Relaxed crystal structures

Ge7Si9 (P1), relaxed in r2SCAN:
{"group": "P1", "cell": {"a": 6.778, "b": 10.355, "c": 10.355, "alpha": 98.25, "beta": 102.58, "gamma": 102.58}, "sites": [["Ge", "1a", 0, 0, 0], ["Ge", "1a", 0.001, 0.6252, 0.8746], ["Ge", "1a", 0.0016, 0.3761, 0.1308], ["Ge", "1a", 0.1276, 0.186, 0.196], ["Ge", "1a", 0.1288, 0.4345, 0.9384], ["Ge", "1a", 0.1283, 0.8117, 0.0702], ["Ge", "1a", 0.1336, 0.5676, 0.3219], ["Ge", "1a", 0.5026, 0.1238, 0.88], ["Ge", "1a", 0.51, 0.2495, 0.2564], ["Ge", "1a", 0.5113, 0.5021, 0.0062], ["Ge", "1a", 0.5116, 0.8758, 0.1322], ["Ge", "1a", 0.6315, 0.19, 0.689], ["Ge", "1a", 0.6331, 0.8154, 0.5682], ["Ge", "1a", 0.635, 0.4425, 0.4465], ["Si", "1a", 0.0038, 0.7543, 0.26], ["Si", "1a", 0.0054, 0.1255, 0.3854], ["Si", "1a", 0.0078, 0.2476, 0.7504], ["Si", "1a", 0.0113, 0.502, 0.5099], ["Si", "1a", 0.0109, 0.8763, 0.6291], ["Si", "1a", 0.1274, 0.062, 0.8124], ["Si", "1a", 0.1317, 0.9403, 0.444], ["Si", "1a", 0.132, 0.3141, 0.5678], ["Si", "1a", 0.1339, 0.6906, 0.6904], ["Si", "1a", 0.502, 0.3783, 0.6312], ["Si", "1a", 0.5024, 0.0011, 0.5021], ["Si", "1a", 0.5032, 0.7501, 0.7552], ["Si", "1a", 0.5092, 0.6283, 0.3797], ["Si", "1a", 0.6256, 0.5641, 0.8143], ["Si", "1a", 0.6259, 0.9345, 0.9397], ["Si", "1a", 0.6287, 0.3118, 0.0672], ["Si", "1a", 0.6354, 0.6885, 0.1965], ["Si", "1a", 0.6358, 0.0628, 0.3214]]}

NaAlGe2P4 (Pc), relaxed in r2SCAN:
{"group": "Pn", "cell": {"a": 7.985, "b": 6.817, "c": 6.456, "beta": 89.85}, "sites": [["Na", "2a", 0, 0.1467, 0], ["Ge", "2a", 0.5038, 0.1859, 0.0037], ["Al", "2a", 0.2586, 0.6575, 0.0073], ["Ge", "2a", 0.7497, 0.6646, 0.0085], ["P", "2a", 0.0067, 0.151, 0.4159], ["P", "2a", 0.5015, 0.2228, 0.3638], ["P", "2a", 0.236, 0.6511, 0.376], ["P", "2a", 0.7692, 0.6626, 0.3717]]}

LiAlGe2P4 (Pc), relaxed in r2SCAN:
{"group": "Pn", "cell": {"a": 7.737, "b": 6.634, "c": 6.336, "beta": 89.9}, "sites": [["Li", "2a", 0, 0.1605, 0], ["Ge", "2a", 0.5021, 0.1784, -0.001], ["Al", "2a", 0.2535, 0.6618, -0.0005], ["Ge", "2a", 0.7493, 0.6675, 0.0009], ["P", "2a", 0.0045, 0.1563, 0.3816], ["P", "2a", 0.4986, 0.1809, 0.3688], ["P", "2a", 0.2487, 0.6617, 0.376], ["P", "2a", 0.7537, 0.6722, 0.3714]]}

CuAlGe2N4 (Pc), relaxed in r2SCAN:
{"group": "Pn", "cell": {"a": 6.298, "b": 5.386, "c": 5.153, "beta": 89.97}, "sites": [["Cu", "2a", 0, 0.1613, 0], ["Ge", "2a", 0.4993, 0.1733, -0.0157], ["Al", "2a", 0.2485, 0.6662, -0.0146], ["Ge", "2a", 0.7499, 0.6667, -0.0135], ["N", "2a", 0.0013, 0.1596, 0.3954], ["N", "2a", 0.4968, 0.2015, 0.3451], ["N", "2a", 0.2302, 0.6541, 0.3513], ["N", "2a", 0.7681, 0.6581, 0.3481]]}

LiCuAl2Ge4N8 (P1), relaxed in r2SCAN:
{"group": "P1", "cell": {"a": 6.299, "b": 5.391, "c": 5.11, "alpha": 89.88, "beta": 90, "gamma": 89.95}, "sites": [["Cu", "1a", 0, 0.1613, 0], ["Li", "1a", 0.5001, 0.8339, 0.4791], ["Ge", "1a", 0.5005, 0.1712, 0.9874], ["Ge", "1a", 1.0004, 0.8251, 0.4842], ["Al", "1a", 0.2499, 0.6665, 0.9868], ["Al", "1a", 0.751, 0.3353, 0.4855], ["Ge", "1a", 0.7486, 0.6679, 0.9875], ["Ge", "1a", 0.2517, 0.334, 0.4877], ["N", "1a", 0.0033, 0.1593, 0.3982], ["N", "1a", 0.5014, 0.8409, 0.8902], ["N", "1a", 0.4988, 0.1979, 0.3512], ["N", "1a", 0.997, 0.7982, 0.8477], ["N", "1a", 0.2333, 0.6549, 0.3552], ["N", "1a", 0.7302, 0.3466, 0.8539], ["N", "1a", 0.7673, 0.6602, 0.3514], ["N", "1a", 0.2695, 0.3418, 0.8517]]}

Li2CuAl3Ge6N12 (Pc), relaxed in r2SCAN:
{"group": "Pn", "cell": {"a": 6.301, "b": 16.175, "c": 5.095, "beta": 90.01}, "sites": [["Cu", "2a", 0.0003, 0.0537, -0.0017], ["Li", "2a", -0.0005, 0.3891, 0.9783], ["Li", "2a", 0, 0.722, 0.9789], ["Ge", "2a", 0.5013, 0.0577, 0.9849], ["Ge", "2a", 0.4998, 0.3911, 0.986], ["Ge", "2a", 0.5001, 0.724, 0.9861], ["Al", "2a", 0.2498, 0.222, 0.9867], ["Al", "2a", 0.2504, 0.5549, 0.9858], ["Al", "2a", 0.2517, 0.8884, 0.9848], ["Ge", "2a", 0.7497, 0.2229, 0.9877], ["Ge", "2a", 0.749, 0.5556, 0.9873], ["Ge", "2a", 0.7505, 0.8884, 0.9867], ["N", "2a", 0.0033, 0.0532, 0.3965], ["N", "2a", 0.0017, 0.3865, 0.391], ["N", "2a", 0.0017, 0.7195, 0.3914], ["N", "2a", 0.4984, 0.0676, 0.3483], ["N", "2a", 0.4974, 0.3995, 0.3514], ["N", "2a", 0.4977, 0.7323, 0.3513], ["N", "2a", 0.2325, 0.2188, 0.3563], ["N", "2a", 0.2318, 0.5515, 0.3558], ["N", "2a", 0.2313, 0.8841, 0.3532], ["N", "2a", 0.7676, 0.2202, 0.3527], ["N", "2a", 0.7671, 0.5534, 0.3526], ["N", "2a", 0.7697, 0.8861, 0.351]]}

Li2CuGaAl2Ge6N12 (Pc), relaxed in r2SCAN:
{"group": "Pn", "cell": {"a": 6.315, "b": 16.201, "c": 5.11, "beta": 89.97}, "sites": [["Cu", "2a", 0.0004, 0.0536, 0.9985], ["Li", "2a", 0.9986, 0.3879, 0.981], ["Li", "2a", -0.0003, 0.7229, 0.9796], ["Ge", "2a", 0.5013, 0.0577, 0.9847], ["Ge", "2a", 0.4984, 0.39, 0.988], ["Ge", "2a", 0.5005, 0.7252, 0.986], ["Al", "2a", 0.2497, 0.2214, 0.9865], ["Ga", "2a", 0.2496, 0.5551, 0.9885], ["Al", "2a", 0.2516, 0.8888, 0.9846], ["Ge", "2a", 0.75, 0.2223, 0.9877], ["Ge", "2a", 0.7475, 0.5564, 0.9894], ["Ge", "2a", 0.7508, 0.889, 0.9866], ["N", "2a", 0.0034, 0.0531, 0.3963], ["N", "2a", 0.0057, 0.3847, 0.3872], ["N", "2a", 0.0022, 0.7203, 0.3919], ["N", "2a", 0.4986, 0.0674, 0.3475], ["N", "2a", 0.4914, 0.3974, 0.3513], ["N", "2a", 0.4976, 0.7332, 0.3505], ["N", "2a", 0.2324, 0.2179, 0.3555], ["N", "2a", 0.2319, 0.5518, 0.3682], ["N", "2a", 0.2313, 0.8845, 0.3527], ["N", "2a", 0.7679, 0.2196, 0.3521], ["N", "2a", 0.7648, 0.5564, 0.3524], ["N", "2a", 0.7699, 0.8865, 0.3502]]}

Li3CuGaAl3Ge8N16 (P1), relaxed in r2SCAN:
{"group": "P1", "cell": {"a": 6.312, "b": 7.428, "c": 7.423, "alpha": 93.31, "beta": 90.07, "gamma": 89.92}, "sites": [["Cu", "1a", -0.0031, 0.0812, 0.9218], ["Li", "1a", -0.0008, 0.5715, 0.404], ["Li", "1a", 0.5011, 0.6575, 0.823], ["Li", "1a", 0.4999, 0.1553, 0.3219], ["Ga", "1a", 0.2509, 0.3256, 0.6611], ["Al", "1a", 0.2504, 0.8267, 0.1593], ["Al", "1a", 0.75, 0.4115, 0.0751], ["Al", "1a", 0.751, 0.9088, 0.5746], ["Ge", "1a", 0.4999, 0.0787, 0.9083], ["Ge", "1a", 0.5016, 0.5799, 0.4059], ["Ge", "1a", -0.0008, 0.6556, 0.828], ["Ge", "1a", -0.0004, 0.1555, 0.3305], ["Ge", "1a", 0.7492, 0.3267, 0.6602], ["Ge", "1a", 0.7484, 0.8278, 0.1598], ["Ge", "1a", 0.2512, 0.4128, 0.0791], ["Ge", "1a", 0.2484, 0.9065, 0.5758], ["N", "1a", 0.0028, 0.2811, 0.1212], ["N", "1a", 0.0014, 0.7717, 0.6138], ["N", "1a", 0.502, 0.866, 0.0256], ["N", "1a", 0.5073, 0.3649, 0.5201], ["N", "1a", 0.4977, 0.2755, 0.076], ["N", "1a", 0.4983, 0.7738, 0.5766], ["N", "1a", 0.9963, 0.8233, 0.0248], ["N", "1a", 0.9928, 0.3278, 0.5221], ["N", "1a", 0.2351, 0.5113, 0.855], ["N", "1a", 0.2316, 0.0049, 0.3509], ["N", "1a", 0.7317, 0.6015, 0.2541], ["N", "1a", 0.7289, 0.0996, 0.7534], ["N", "1a", 0.7677, 0.5056, 0.8457], ["N", "1a", 0.7677, 0.0058, 0.3462], ["N", "1a", 0.2682, 0.5984, 0.2576], ["N", "1a", 0.2656, 0.0894, 0.7585]]}

Li3CuGa2Al2Ge8N16 (P1), relaxed in r2SCAN:
{"group": "P1", "cell": {"a": 6.324, "b": 7.44, "c": 7.436, "alpha": 93.25, "beta": 90, "gamma": 89.9}, "sites": [["Cu", "1a", 0.0014, 0.0809, 0.9241], ["Li", "1a", -0.0005, 0.5708, 0.4034], ["Li", "1a", 0.5006, 0.6575, 0.8233], ["Li", "1a", 0.4986, 0.1561, 0.3217], ["Ga", "1a", 0.251, 0.3256, 0.661], ["Al", "1a", 0.25, 0.8268, 0.1594], ["Al", "1a", 0.7499, 0.4118, 0.075], ["Ga", "1a", 0.7513, 0.9093, 0.5756], ["Ge", "1a", 0.4992, 0.0795, 0.9097], ["Ge", "1a", 0.5011, 0.5791, 0.4049], ["Ge", "1a", 0.0004, 0.655, 0.8287], ["Ge", "1a", -0.0005, 0.1561, 0.3301], ["Ge", "1a", 0.7493, 0.3281, 0.6608], ["Ge", "1a", 0.7479, 0.8275, 0.1584], ["Ge", "1a", 0.2513, 0.4131, 0.0792], ["Ge", "1a", 0.2486, 0.9068, 0.5758], ["N", "1a", 0.0031, 0.2823, 0.1217], ["N", "1a", 0.007, 0.7677, 0.6134], ["N", "1a", 0.5012, 0.8661, 0.0252], ["N", "1a", 0.5078, 0.3646, 0.5201], ["N", "1a", 0.4973, 0.2762, 0.0766], ["N", "1a", 0.4936, 0.77, 0.5776], ["N", "1a", 0.9965, 0.8229, 0.0244], ["N", "1a", 0.9927, 0.3269, 0.5225], ["N", "1a", 0.2354, 0.5103, 0.8551], ["N", "1a", 0.2303, 0.0046, 0.351], ["N", "1a", 0.7313, 0.602, 0.2538], ["N", "1a", 0.732, 0.104, 0.7602], ["N", "1a", 0.768, 0.5066, 0.8459], ["N", "1a", 0.7654, 0.0089, 0.3406], ["N", "1a", 0.2684, 0.5984, 0.2569], ["N", "1a", 0.2673, 0.0895, 0.7578]]}

Li3CuGa2Al2Ge8N16 (Pm), relaxed in r2SCAN:
{"group": "Pm", "cell": {"a": 7.509, "b": 6.192, "c": 7.511, "beta": 94.27}, "sites": [["Li", "1a", 0, 0, 0], ["Li", "1a", 0.4962, 0, 0.4981], ["Li", "1b", 0.0827, 0.5, 0.4146], ["Cu", "1b", 0.6, 0.5, 0.9184], ["Ga", "1a", 0.5869, 0, 0.9179], ["Ga", "1b", 0.004, 0.5, 0.0015], ["Al", "1a", 0.0842, 0, 0.4185], ["Al", "1b", 0.501, 0.5, 0.498], ["Ge", "2c", 0.2489, 0.2509, 0.7522], ["Ge", "2c", 0.3395, 0.249, 0.1674], ["Ge", "2c", 0.7507, 0.2491, 0.2588], ["Ge", "2c", 0.8389, 0.2488, 0.6651], ["N", "1a", 0.2031, 0, 0.2073], ["N", "1a", 0.2569, 0, 0.6148], ["N", "1a", 0.702, 0, 0.6983], ["N", "1a", 0.763, 0, 0.1204], ["N", "1b", 0.2039, 0.5, 0.1804], ["N", "1b", 0.2888, 0.5, 0.6159], ["N", "1b", 0.7003, 0.5, 0.6673], ["N", "1b", 0.7896, 0.5, 0.1258], ["N", "2c", 0.0251, 0.26, 0.8419], ["N", "2c", 0.4241, 0.2389, 0.9411], ["N", "2c", 0.5258, 0.2639, 0.3453], ["N", "2c", 0.9305, 0.2348, 0.4423]]}
